Relaxed structures: R-3m B13C2(0001) on I4/mmm NbGa3(101)

4 cells of B13C2(0001) on 6 of NbGa3(101), with [1-100] along [10-1]; the film is strained by +0.4% and −3.1% in the plane and +0.7% along its normal. The learned potential PET-MAD placed the film on the substrate, for up to three pairs of terminations. DFT then relaxed up to 6 Å on each side of the interface, with the rest of the substrate held and the rest of the film rigid, and the same atoms of each slab alone.

The interface (156 B, 24 C, 72 Ga and 24 Nb atoms), relaxed in r2SCAN+rVV10:
276
Lattice="0 9.476 0 -11.3368 0 0 0 0 38.4" pbc="T T F"
Ga -9.443 3.712 6.508
Ga -5.664 3.712 6.508
Ga -1.885 3.712 6.508
Ga -11.332 8.45 6.508
Ga -7.553 8.45 6.508
Ga -3.774 8.45 6.508
Ga -11.335 2.054 7.157
Ga -7.556 2.054 7.157
Ga -3.778 2.054 7.157
Ga -9.446 6.792 7.157
Ga -5.667 6.792 7.157
Ga -1.888 6.792 7.157
Nb -9.446 0.205 8.118
Nb -5.667 0.205 8.118
Nb -1.888 0.205 8.118
Nb -11.335 4.943 8.118
Nb -7.556 4.943 8.118
Nb -3.777 4.943 8.118
Ga -9.446 2.938 9.048
Ga -5.667 2.938 9.048
Ga -1.888 2.938 9.048
Ga -7.557 7.676 9.048
Ga -3.778 7.676 9.048
Ga 0.001 7.676 9.048
Ga -11.335 0.954 9.839
Ga -7.556 0.954 9.839
Ga -3.777 0.954 9.839
Ga -9.446 5.692 9.839
Ga -5.667 5.692 9.839
Ga -1.888 5.692 9.839
Ga -7.558 3.715 10.732
Ga -3.779 3.715 10.732
Ga 0 3.715 10.732
Ga -9.448 8.453 10.732
Ga -5.669 8.453 10.732
Ga -1.89 8.453 10.732
Nb -9.447 1.724 11.602
Nb -5.668 1.724 11.602
Nb -1.89 1.724 11.602
Nb -7.558 6.462 11.602
Nb -3.779 6.462 11.602
Nb 0 6.462 11.602
Ga -9.447 4.47 12.468
Ga -5.668 4.47 12.468
Ga -1.89 4.47 12.468
Ga -7.558 9.208 12.468
Ga -3.779 9.208 12.468
Ga 0 9.208 12.468
Ga -7.558 2.478 13.335
Ga -3.779 2.478 13.335
Ga 0 2.478 13.335
Ga -9.447 7.216 13.335
Ga -5.668 7.216 13.335
Ga -1.89 7.216 13.335
Ga -9.47 0.495 14.223
Ga -5.663 0.502 14.213
Ga -1.884 0.486 14.221
Ga -7.563 5.24 14.212
Ga -3.756 5.233 14.222
Ga -0.005 5.224 14.221
Nb -5.673 3.243 15.032
Nb -7.553 7.981 15.032
Nb -9.452 3.248 15.065
Nb -1.889 3.243 15.078
Nb -3.774 7.986 15.065
Nb 0 7.981 15.078
Ga -7.59 1.214 15.922
Ga -3.733 1.233 15.943
Ga -9.493 5.971 15.943
Ga -5.636 5.952 15.922
Ga -0.041 1.238 15.971
Ga -1.849 5.976 15.971
Ga -7.534 3.918 16.77
Ga -3.815 3.857 16.84
Ga -9.41 8.595 16.84
Ga -5.693 8.655 16.77
Ga -11.323 3.856 16.918
Ga -1.903 8.594 16.919
Ga -5.739 1.941 17.607
Ga -7.486 6.678 17.607
Ga -9.45 1.935 17.707
Ga -3.776 6.672 17.707
Ga -1.906 1.923 17.883
Ga -11.319 6.661 17.883
Nb -9.288 4.732 18.509
Nb -5.715 4.688 18.547
Nb -1.959 4.674 18.478
Nb -11.267 9.413 18.478
Nb -7.511 9.427 18.548
Nb -3.938 9.47 18.508
Ga -7.585 2.562 19.36
Ga -4.031 2.65 19.385
Ga -5.641 7.299 19.36
Ga -9.193 7.386 19.386
Ga -11.174 2.945 19.576
Ga -2.051 7.684 19.578
B -7.316 4.335 20.522
B -5.905 9.073 20.522
B -10.935 1.024 20.631
B -4.915 1.046 20.643
B -3.188 4.222 20.614
B -8.307 5.784 20.644
B -2.288 5.761 20.631
B -10.034 8.96 20.614
B -9.125 4.233 20.732
B -1.387 4.198 20.7
B -0.499 8.936 20.7
B -4.097 8.97 20.732
C -7.987 1.558 21.213
C -5.235 6.296 21.213
B -9.369 0.83 21.574
B -6.6 0.857 21.57
C -2.319 1.565 21.626
B -8.069 3.084 21.641
B -6.621 5.595 21.57
B -3.853 5.568 21.574
C -10.903 6.302 21.626
B -5.153 7.822 21.641
B -0.988 0.817 21.722
B -2.352 3.088 21.701
B -0.897 5.555 21.721
B -10.87 7.825 21.701
B -3.643 0.818 21.815
B -9.578 5.556 21.815
B -6.607 3.941 22.227
B -6.614 8.68 22.227
B -10.835 1.629 22.283
B -5.162 1.659 22.285
B -0.904 3.911 22.339
B -3.84 3.953 22.27
B -8.059 6.397 22.286
B -2.387 6.367 22.283
B -0.98 8.649 22.339
B -9.382 8.691 22.269
B -9.506 3.883 22.365
B -3.716 8.62 22.365
C -10.89 3.153 22.63
C -5.217 3.215 22.561
C -2.331 7.892 22.63
C -8.005 7.953 22.561
B -9.902 0.541 23.323
B -6.108 0.532 23.309
B -8.022 3.69 23.347
B -7.114 5.269 23.309
B -3.32 5.279 23.323
B -5.2 8.428 23.347
B -4.277 0.504 23.417
B -0.431 0.517 23.389
B -2.393 3.695 23.371
B -8.944 5.243 23.418
B -1.454 5.254 23.388
B -10.828 8.433 23.371
B -5.225 3.19 24.033
B -7.998 7.929 24.033
B -10.876 3.13 24.064
B -2.346 7.868 24.064
B -3.268 1.045 24.7
B -1.45 1.049 24.69
B -8.925 1.054 24.67
B -7.121 1.052 24.657
B -8.016 2.598 24.674
B -2.37 2.598 24.689
B -9.953 5.784 24.701
B -6.1 5.789 24.656
B -4.296 5.793 24.67
B -0.435 5.786 24.689
B -10.852 7.336 24.689
B -5.205 7.336 24.674
C -10.862 3.109 25.469
C -5.194 3.109 25.469
C -8.028 7.847 25.469
C -2.36 7.847 25.469
B -9.474 2.381 25.752
B -6.584 2.384 25.753
B -3.805 2.381 25.752
B -0.915 2.384 25.753
B -10.862 4.663 25.757
B -5.193 4.663 25.757
B -9.418 7.122 25.753
B -6.639 7.119 25.752
B -3.749 7.122 25.753
B -0.971 7.119 25.752
B -8.028 9.401 25.757
B -2.359 9.401 25.757
B -9.473 0.742 26.359
B -6.583 0.743 26.361
B -3.805 0.742 26.359
B -0.915 0.743 26.361
B -8.028 3.201 26.354
B -2.36 3.201 26.354
B -9.418 5.481 26.361
B -6.639 5.48 26.359
B -3.749 5.481 26.361
B -0.97 5.48 26.359
B -10.863 7.939 26.354
B -5.194 7.939 26.354
C -10.862 0.016 26.644
C -5.194 0.016 26.644
C -8.028 4.754 26.644
C -2.36 4.754 26.644
B -8.029 0.548 27.426
B -2.36 0.548 27.426
B -8.937 2.079 27.432
B -7.118 2.075 27.436
B -3.269 2.079 27.432
B -1.45 2.075 27.436
B -10.863 5.286 27.426
B -5.194 5.286 27.426
B -9.953 6.813 27.436
B -6.103 6.817 27.432
B -4.284 6.813 27.436
B -0.435 6.817 27.432
B -10.862 0.067 28.065
B -5.194 0.067 28.065
B -8.028 4.805 28.065
B -2.359 4.805 28.065
B -10.862 4.152 28.704
B -5.194 4.152 28.704
B -8.028 8.89 28.704
B -2.359 8.89 28.704
B -9.929 2.634 28.791
B -6.127 2.633 28.792
B -4.261 2.634 28.791
B -0.459 2.633 28.792
B -8.961 7.371 28.792
B -7.095 7.372 28.791
B -3.293 7.371 28.792
B -1.427 7.372 28.791
C -10.862 0.043 29.508
C -5.194 0.043 29.508
C -8.028 4.781 29.508
C -2.36 4.781 29.508
B -9.371 3.997 29.77
B -6.685 3.998 29.77
B -3.703 3.997 29.77
B -1.016 3.998 29.77
B -9.519 8.736 29.77
B -6.537 8.735 29.77
B -3.85 8.736 29.77
B -0.869 8.735 29.77
B -10.864 1.561 29.91
B -5.195 1.561 29.91
B -8.029 6.299 29.91
B -2.361 6.299 29.91
B -8.027 0.142 30.198
B -2.359 0.142 30.198
B -10.861 4.88 30.198
B -5.193 4.88 30.198
B -9.349 2.412 30.552
B -6.707 2.411 30.552
B -3.681 2.412 30.552
B -1.038 2.411 30.552
B -9.541 7.149 30.552
B -6.515 7.15 30.552
B -3.873 7.149 30.552
B -0.847 7.15 30.552
C -8.029 1.6 30.91
C -2.361 1.6 30.91
C -10.863 6.338 30.91
C -5.195 6.338 30.91
B -10.86 2.405 31.371
B -5.192 2.405 31.371
B -9.998 3.825 31.444
B -6.06 3.826 31.443
B -4.329 3.825 31.444
B -0.391 3.826 31.443
B -8.026 7.143 31.371
B -2.357 7.143 31.371
B -8.894 8.564 31.443
B -7.164 8.563 31.444
B -3.226 8.564 31.443
B -1.495 8.563 31.444
B -8.028 0.443 31.91
B -2.36 0.443 31.91
B -10.862 5.181 31.91
B -5.194 5.181 31.91

The strained slab of R-3m B13C2(0001) alone (156 B and 24 C atoms), relaxed in r2SCAN+rVV10:
180
Lattice="0 9.476 0 -11.3368 0 0 0 0 25.6" pbc="T T F"
B -10.862 0.951 7.216
B -5.194 0.951 7.216
B -8.833 4.295 7.216
B -7.223 4.295 7.216
B -3.164 4.295 7.216
B -1.554 4.295 7.216
B -8.028 5.689 7.216
B -2.359 5.689 7.216
B -10.057 9.033 7.216
B -5.998 9.033 7.216
B -4.389 9.033 7.216
B -0.33 9.033 7.216
C -8.028 1.575 8.004
C -2.359 1.575 8.004
C -10.862 6.313 8.003
C -5.193 6.313 8.003
B -9.382 0.857 8.128
B -6.673 0.857 8.129
B -3.714 0.857 8.128
B -1.004 0.858 8.129
B -8.028 3.086 8.136
B -2.359 3.086 8.136
B -9.507 5.596 8.129
B -6.548 5.595 8.128
B -3.839 5.595 8.129
B -0.88 5.595 8.128
B -10.862 7.824 8.136
B -5.193 7.824 8.136
B -10.862 1.695 8.772
B -5.194 1.694 8.772
B -9.503 3.929 8.765
B -6.552 3.929 8.765
B -3.835 3.929 8.765
B -0.883 3.929 8.765
B -8.028 6.432 8.772
B -2.359 6.432 8.772
B -9.386 8.667 8.765
B -6.669 8.667 8.765
B -3.718 8.667 8.765
B -1.001 8.667 8.765
C -10.862 3.216 9.096
C -5.193 3.216 9.096
C -8.028 7.954 9.096
C -2.359 7.954 9.096
B -9.936 0.546 9.827
B -6.119 0.546 9.828
B -4.267 0.546 9.827
B -0.451 0.546 9.828
B -8.027 3.71 9.825
B -2.359 3.71 9.824
B -8.954 5.284 9.828
B -7.101 5.284 9.827
B -3.285 5.284 9.828
B -1.433 5.284 9.827
B -10.862 8.448 9.825
B -5.193 8.448 9.824
B -10.862 3.194 10.542
B -5.194 3.194 10.542
B -8.028 7.932 10.542
B -2.36 7.932 10.542
B -8.935 1.071 11.162
B -7.119 1.072 11.163
B -3.267 1.071 11.162
B -1.451 1.072 11.163
B -8.028 2.623 11.166
B -2.359 2.623 11.166
B -9.954 5.81 11.163
B -6.101 5.809 11.162
B -4.285 5.81 11.163
B -0.433 5.809 11.162
B -10.862 7.361 11.166
B -5.194 7.361 11.166
C -10.862 3.132 11.954
C -5.194 3.132 11.954
C -8.028 7.87 11.954
C -2.36 7.87 11.954
B -9.473 2.403 12.237
B -6.583 2.406 12.239
B -3.805 2.403 12.237
B -0.915 2.406 12.239
B -10.861 4.685 12.242
B -5.193 4.685 12.242
B -9.417 7.144 12.239
B -6.639 7.141 12.237
B -3.749 7.144 12.239
B -0.971 7.141 12.237
B -8.027 9.423 12.242
B -2.359 9.423 12.242
B -9.473 0.764 12.845
B -6.583 0.765 12.846
B -3.804 0.764 12.845
B -0.915 0.765 12.846
B -8.028 3.223 12.839
B -2.36 3.223 12.839
B -9.417 5.503 12.846
B -6.638 5.502 12.845
B -3.749 5.503 12.846
B -0.97 5.502 12.845
B -10.862 7.961 12.839
B -5.194 7.961 12.839
C -10.862 0.038 13.129
C -5.194 0.038 13.129
C -8.028 4.776 13.129
C -2.359 4.776 13.129
B -8.028 0.57 13.912
B -2.36 0.57 13.912
B -8.937 2.102 13.917
B -7.118 2.097 13.921
B -3.269 2.102 13.917
B -1.45 2.097 13.921
B -10.862 5.308 13.912
B -5.194 5.308 13.912
B -9.952 6.835 13.921
B -6.103 6.84 13.917
B -4.284 6.835 13.921
B -0.435 6.84 13.917
B -10.862 0.089 14.551
B -5.193 0.089 14.551
B -8.027 4.827 14.551
B -2.359 4.827 14.551
B -10.862 4.175 15.19
B -5.193 4.175 15.19
B -8.027 8.913 15.19
B -2.359 8.913 15.19
B -9.929 2.657 15.276
B -6.127 2.656 15.278
B -4.261 2.657 15.276
B -0.458 2.656 15.278
B -8.961 7.394 15.278
B -7.095 7.395 15.276
B -3.293 7.394 15.278
B -1.427 7.395 15.276
C -10.862 0.066 15.993
C -5.193 0.066 15.993
C -8.028 4.804 15.993
C -2.359 4.804 15.993
B -9.371 4.02 16.255
B -6.684 4.02 16.255
B -3.702 4.02 16.255
B -1.016 4.02 16.255
B -9.518 8.758 16.255
B -6.537 8.758 16.255
B -3.85 8.758 16.255
B -0.868 8.758 16.255
B -10.863 1.583 16.396
B -5.195 1.583 16.396
B -8.029 6.322 16.396
B -2.361 6.322 16.396
B -8.027 0.165 16.683
B -2.358 0.165 16.683
B -10.861 4.902 16.683
B -5.193 4.902 16.683
B -9.349 2.434 17.037
B -6.707 2.434 17.037
B -3.68 2.434 17.037
B -1.038 2.434 17.037
B -9.541 7.172 17.037
B -6.515 7.172 17.037
B -3.872 7.172 17.037
B -0.846 7.172 17.037
C -8.029 1.622 17.395
C -2.36 1.622 17.395
C -10.863 6.36 17.395
C -5.194 6.36 17.395
B -10.86 2.428 17.856
B -5.191 2.428 17.856
B -9.997 3.848 17.929
B -6.06 3.849 17.928
B -4.329 3.848 17.929
B -0.391 3.849 17.928
B -8.025 7.166 17.856
B -2.357 7.166 17.856
B -8.894 8.587 17.928
B -7.163 8.585 17.929
B -3.225 8.587 17.928
B -1.495 8.585 17.929
B -8.028 0.466 18.396
B -2.359 0.466 18.396
B -10.862 5.204 18.396
B -5.194 5.204 18.396

The interface (156 B, 24 C, 72 Ga and 24 Nb atoms), relaxed in r2SCAN+rVV10:
276
Lattice="0 9.476 0 -11.3368 0 0 0 0 38.4" pbc="T T F"
Ga -9.443 3.712 6.643
Ga -5.664 3.712 6.643
Ga -1.885 3.712 6.643
Ga -11.332 8.45 6.643
Ga -7.553 8.45 6.643
Ga -3.774 8.45 6.643
Ga -11.335 2.054 7.293
Ga -7.556 2.054 7.293
Ga -3.778 2.054 7.293
Ga -9.446 6.792 7.293
Ga -5.667 6.792 7.293
Ga -1.888 6.792 7.293
Nb -9.446 0.205 8.254
Nb -5.667 0.205 8.254
Nb -1.888 0.205 8.254
Nb -11.335 4.943 8.254
Nb -7.556 4.943 8.254
Nb -3.777 4.943 8.254
Ga -9.446 2.938 9.184
Ga -5.667 2.938 9.184
Ga -1.888 2.938 9.184
Ga -7.557 7.676 9.184
Ga -3.778 7.676 9.184
Ga 0.001 7.676 9.184
Ga -11.335 0.954 9.975
Ga -7.556 0.954 9.975
Ga -3.777 0.954 9.975
Ga -9.446 5.692 9.975
Ga -5.667 5.692 9.975
Ga -1.888 5.692 9.975
Ga -7.558 3.715 10.868
Ga -3.779 3.715 10.868
Ga 0 3.715 10.868
Ga -9.448 8.453 10.868
Ga -5.669 8.453 10.868
Ga -1.89 8.453 10.868
Nb -9.447 1.724 11.738
Nb -5.668 1.724 11.738
Nb -1.89 1.724 11.738
Nb -7.558 6.462 11.738
Nb -3.779 6.462 11.738
Nb 0 6.462 11.738
Ga -9.447 4.47 12.604
Ga -5.668 4.47 12.604
Ga -1.89 4.47 12.604
Ga -7.558 9.208 12.604
Ga -3.779 9.208 12.604
Ga 0 9.208 12.604
Ga -7.558 2.478 13.47
Ga -3.779 2.478 13.47
Ga 0 2.478 13.47
Ga -9.447 7.216 13.47
Ga -5.668 7.216 13.47
Ga -1.89 7.216 13.47
Ga -9.432 0.508 14.348
Ga -0.015 5.246 14.348
Ga -5.648 0.487 14.37
Ga -1.929 0.497 14.38
Ga -7.519 5.235 14.381
Ga -3.799 5.225 14.37
Nb -9.419 3.24 15.146
Nb -0.028 7.978 15.146
Nb -5.661 3.242 15.209
Nb -1.932 3.238 15.197
Nb -7.515 7.976 15.197
Nb -3.786 7.981 15.209
Ga -0.032 1.233 16.049
Ga -9.415 5.971 16.048
Ga -7.457 1.224 16.094
Ga -1.991 5.962 16.094
Ga -3.841 1.223 16.159
Ga -5.606 5.961 16.159
Ga -0.03 3.913 16.821
Ga -9.418 8.651 16.821
Ga -7.56 3.855 17.014
Ga -1.887 8.592 17.014
Ga -3.816 3.84 17.082
Ga -5.631 8.578 17.083
Ga -9.417 1.94 17.706
Ga -0.03 6.678 17.706
Ga -1.943 1.916 17.901
Ga -7.504 6.654 17.901
Ga -5.745 1.915 18.169
Ga -3.702 6.653 18.169
Nb -9.605 4.667 18.527
Nb -11.179 9.405 18.527
Nb -1.796 4.684 18.657
Nb -7.651 9.423 18.657
Nb -5.741 4.647 18.752
Nb -3.706 9.385 18.752
Ga -0.013 2.69 19.353
Ga -9.435 7.428 19.353
Ga -8.039 2.858 19.727
Ga -1.408 7.596 19.727
Ga -3.838 2.811 19.788
Ga -5.609 7.549 19.788
B -11.256 0.838 20.479
B -6.93 1.006 20.48
B -9.526 5.576 20.479
B -2.515 5.744 20.48
B -10.933 4.416 20.913
B -9.849 9.154 20.913
B -3.39 1.031 20.96
B -6.923 4.246 20.969
B -5.194 4.209 21.031
B -1.414 4.346 21.014
B -6.056 5.769 20.96
B -4.253 8.947 21.032
B -2.523 8.984 20.968
B -8.033 9.084 21.014
B -8.821 1.148 21.072
B -0.625 5.886 21.073
C -6.151 1.558 21.683
C -0.472 1.604 21.661
C -8.974 6.342 21.661
C -3.295 6.296 21.684
B -4.804 0.822 22.041
B -1.878 0.85 21.98
B -6.118 3.086 22.041
B -0.464 3.145 21.994
B -7.568 5.588 21.981
B -4.642 5.56 22.04
B -3.328 7.824 22.041
B -8.982 7.883 21.994
B -10.427 0.914 22.114
B -10.356 5.652 22.114
B -7.479 0.866 22.214
B -1.967 5.605 22.215
B -3.324 1.657 22.633
B -10.37 3.967 22.636
B -7.574 3.957 22.62
B -6.121 6.395 22.633
B -10.413 8.705 22.636
B -1.872 8.695 22.62
B -8.955 1.711 22.73
B -4.666 3.925 22.679
B -1.908 3.925 22.676
B -0.49 6.449 22.73
B -7.538 8.663 22.676
B -4.78 8.664 22.68
C -3.288 3.192 22.964
C -8.971 3.266 22.954
C -6.157 7.93 22.964
C -0.475 8.004 22.954
B -4.232 0.538 23.72
B -2.399 0.545 23.694
B -6.136 3.71 23.708
B -0.461 3.711 23.705
B -7.046 5.283 23.694
B -5.213 5.276 23.719
B -8.985 8.448 23.705
B -3.31 8.449 23.708
B -9.882 0.537 23.762
B -8.072 0.522 23.801
B -10.9 5.275 23.762
B -1.374 5.26 23.802
B -3.302 3.156 24.41
B -8.96 3.262 24.411
B -6.145 7.894 24.41
B -0.487 8 24.411
B -10.908 1.074 25.043
B -5.233 1.07 25.038
B -1.385 1.07 25.025
B -6.146 2.617 25.039
B -0.465 2.612 25.033
B -9.874 5.811 25.042
B -8.061 5.809 25.025
B -4.213 5.807 25.037
B -8.982 7.35 25.033
B -3.301 7.355 25.039
B -7.045 1.067 25.061
B -2.4 5.806 25.062
C -8.975 3.133 25.829
C -3.306 3.133 25.829
C -6.141 7.871 25.829
C -0.472 7.871 25.829
B -10.364 2.408 26.114
B -7.586 2.405 26.113
B -4.696 2.408 26.114
B -1.917 2.405 26.113
B -8.974 4.687 26.117
B -3.306 4.687 26.117
B -10.42 7.143 26.113
B -7.53 7.146 26.114
B -4.752 7.143 26.113
B -1.862 7.146 26.114
B -6.14 9.425 26.117
B -0.471 9.425 26.117
B -10.364 0.767 26.722
B -7.585 0.766 26.72
B -4.696 0.767 26.722
B -1.917 0.766 26.72
B -6.141 3.225 26.715
B -0.472 3.225 26.715
B -10.419 5.504 26.72
B -7.53 5.505 26.722
B -4.751 5.504 26.72
B -1.862 5.505 26.722
B -8.975 7.963 26.715
B -3.307 7.963 26.715
C -8.975 0.039 27.005
C -3.306 0.039 27.005
C -6.14 4.777 27.005
C -0.472 4.777 27.005
B -6.141 0.546 27.804
B -0.472 0.546 27.804
B -10.896 2.103 27.81
B -7.053 2.104 27.807
B -5.228 2.103 27.81
B -1.384 2.104 27.807
B -8.975 5.284 27.804
B -3.307 5.284 27.804
B -9.887 6.842 27.807
B -8.062 6.841 27.81
B -4.218 6.842 27.807
B -2.394 6.841 27.81
B -6.138 4.643 28.415
B -0.47 4.643 28.415
B -8.973 9.38 28.415
B -3.304 9.38 28.415
B -9.891 2.62 29.137
B -8.06 2.62 29.135
B -4.223 2.62 29.137
B -2.392 2.62 29.135
B -8.975 4.189 29.149
B -3.307 4.189 29.149
B -10.895 7.358 29.135
B -7.057 7.358 29.137
B -5.226 7.358 29.135
B -1.389 7.358 29.137
B -6.141 8.927 29.149
B -0.472 8.927 29.149
C -6.14 4.666 29.859
C -0.471 4.666 29.859
C -8.974 9.404 29.859
C -3.306 9.404 29.859
B -8.977 1.458 30.174
B -3.308 1.458 30.174
B -10.452 3.958 30.209
B -7.499 3.96 30.209
B -4.783 3.958 30.209
B -1.83 3.96 30.209
B -6.142 6.196 30.174
B -0.474 6.196 30.174
B -10.333 8.698 30.209
B -7.618 8.696 30.209
B -4.664 8.698 30.209
B -1.949 8.696 30.209
B -6.14 0.07 30.838
B -0.471 0.07 30.838
B -10.461 2.291 30.824
B -7.487 2.291 30.825
B -4.793 2.291 30.824
B -1.819 2.291 30.825
B -8.974 4.808 30.838
B -3.306 4.808 30.838
B -10.321 7.029 30.825
B -7.627 7.029 30.824
B -4.653 7.029 30.825
B -1.959 7.029 30.824
C -6.141 1.576 30.939
C -0.472 1.576 30.939
C -8.975 6.314 30.939
C -3.306 6.314 30.939
B -8.974 2.178 31.731
B -3.305 2.178 31.731
B -6.14 6.916 31.731
B -0.471 6.916 31.731
B -9.79 3.588 31.754
B -8.159 3.588 31.753
B -4.121 3.588 31.754
B -2.49 3.588 31.753
B -10.993 8.326 31.753
B -6.955 8.326 31.754
B -5.324 8.326 31.753
B -1.287 8.326 31.754

The strained slab of R-3m B13C2(0001) alone (156 B and 24 C atoms), relaxed in r2SCAN+rVV10:
180
Lattice="0 9.476 0 -11.3368 0 0 0 0 25.6" pbc="T T F"
B -6.138 2.8 7.195
B -0.469 2.801 7.195
B -8.972 7.539 7.194
B -3.304 7.538 7.195
B -10.938 4.193 7.669
B -7.007 4.192 7.669
B -5.271 4.192 7.669
B -1.338 4.193 7.67
B -9.841 8.931 7.669
B -8.104 8.931 7.669
B -4.172 8.93 7.67
B -2.436 8.93 7.669
B -8.973 0.87 7.759
B -3.304 0.87 7.76
B -6.139 5.608 7.759
B -0.47 5.608 7.759
C -6.138 1.641 8.18
C -0.47 1.642 8.18
C -8.972 6.38 8.18
C -3.304 6.379 8.181
B -10.482 0.865 8.568
B -7.463 0.864 8.568
B -4.814 0.864 8.568
B -1.795 0.864 8.568
B -10.297 5.603 8.568
B -7.648 5.602 8.568
B -4.629 5.602 8.568
B -1.979 5.603 8.568
B -6.139 3.124 8.878
B -0.47 3.124 8.878
B -8.973 7.862 8.878
B -3.305 7.862 8.878
B -8.973 1.699 9.227
B -3.304 1.699 9.227
B -6.138 6.437 9.227
B -0.47 6.437 9.227
B -10.316 3.995 9.335
B -7.63 3.994 9.335
B -4.647 3.994 9.334
B -1.961 3.995 9.335
B -10.463 8.733 9.335
B -7.481 8.732 9.334
B -4.795 8.732 9.335
B -1.813 8.732 9.335
C -8.973 3.218 9.61
C -3.304 3.218 9.61
C -6.138 7.956 9.61
C -0.47 7.957 9.61
B -9.896 0.605 10.337
B -8.049 0.604 10.336
B -4.228 0.604 10.337
B -2.381 0.604 10.337
B -10.883 5.343 10.336
B -7.062 5.342 10.337
B -5.215 5.342 10.336
B -1.393 5.343 10.337
B -6.138 3.815 10.41
B -0.47 3.816 10.411
B -8.973 8.553 10.41
B -3.304 8.553 10.411
B -8.973 3.185 11.055
B -3.304 3.185 11.055
B -6.139 7.923 11.055
B -0.47 7.923 11.055
B -10.909 1.143 11.676
B -7.036 1.143 11.675
B -5.24 1.143 11.676
B -1.367 1.143 11.675
B -6.138 2.688 11.699
B -0.47 2.688 11.699
B -9.87 5.881 11.675
B -8.074 5.881 11.676
B -4.202 5.88 11.675
B -2.406 5.881 11.676
B -8.973 7.426 11.699
B -3.304 7.426 11.699
C -8.973 3.198 12.472
C -3.305 3.198 12.472
C -6.139 7.936 12.472
C -0.47 7.936 12.472
B -6.138 0.014 12.759
B -0.47 0.014 12.759
B -10.362 2.472 12.756
B -7.584 2.469 12.755
B -4.694 2.472 12.756
B -1.916 2.469 12.755
B -8.972 4.752 12.759
B -3.304 4.752 12.759
B -10.418 7.207 12.755
B -7.528 7.21 12.756
B -4.75 7.207 12.755
B -1.86 7.21 12.756
B -10.362 0.832 13.364
B -7.583 0.831 13.362
B -4.694 0.832 13.364
B -1.915 0.831 13.362
B -6.139 3.29 13.357
B -0.47 3.29 13.357
B -10.418 5.569 13.362
B -7.528 5.569 13.364
B -4.749 5.569 13.362
B -1.86 5.569 13.364
B -8.973 8.027 13.357
B -3.305 8.027 13.357
C -8.973 0.104 13.647
C -3.304 0.104 13.647
C -6.138 4.842 13.647
C -0.47 4.842 13.647
B -6.139 0.611 14.446
B -0.47 0.611 14.446
B -7.051 2.169 14.449
B -1.382 2.169 14.449
B -8.973 5.349 14.446
B -3.305 5.349 14.446
B -9.885 6.907 14.449
B -4.216 6.907 14.449
B -10.894 2.168 14.452
B -5.226 2.168 14.452
B -8.06 6.906 14.452
B -2.392 6.906 14.452
B -6.136 4.707 15.057
B -0.468 4.707 15.057
B -8.971 9.445 15.057
B -3.302 9.445 15.057
B -9.889 2.685 15.779
B -8.058 2.685 15.777
B -4.221 2.685 15.779
B -2.39 2.685 15.777
B -8.973 4.254 15.791
B -3.305 4.254 15.791
B -10.893 7.423 15.777
B -7.055 7.423 15.779
B -5.224 7.423 15.777
B -1.387 7.423 15.779
B -6.139 8.992 15.791
B -0.471 8.992 15.791
C -6.138 4.731 16.501
C -0.47 4.731 16.501
C -8.972 9.469 16.501
C -3.304 9.469 16.501
B -8.975 1.523 16.817
B -3.306 1.523 16.817
B -6.141 6.261 16.817
B -0.472 6.261 16.817
B -10.45 4.023 16.852
B -7.497 4.025 16.852
B -4.781 4.023 16.852
B -1.828 4.025 16.852
B -10.331 8.763 16.852
B -7.616 8.761 16.852
B -4.662 8.763 16.852
B -1.947 8.761 16.852
B -6.138 0.135 17.481
B -0.469 0.135 17.481
B -10.459 2.356 17.466
B -7.485 2.356 17.468
B -4.791 2.356 17.466
B -1.817 2.356 17.468
B -8.972 4.873 17.481
B -3.304 4.873 17.481
B -10.319 7.094 17.468
B -7.625 7.094 17.466
B -4.651 7.094 17.468
B -1.957 7.094 17.466
C -6.139 1.641 17.581
C -0.47 1.641 17.581
C -8.973 6.378 17.581
C -3.305 6.378 17.581
B -8.972 2.243 18.373
B -3.304 2.243 18.373
B -9.788 3.653 18.396
B -8.157 3.653 18.395
B -4.119 3.653 18.396
B -2.488 3.653 18.395
B -6.138 6.981 18.373
B -0.469 6.981 18.373
B -10.991 8.391 18.395
B -6.953 8.39 18.396
B -5.322 8.391 18.395
B -1.285 8.39 18.396
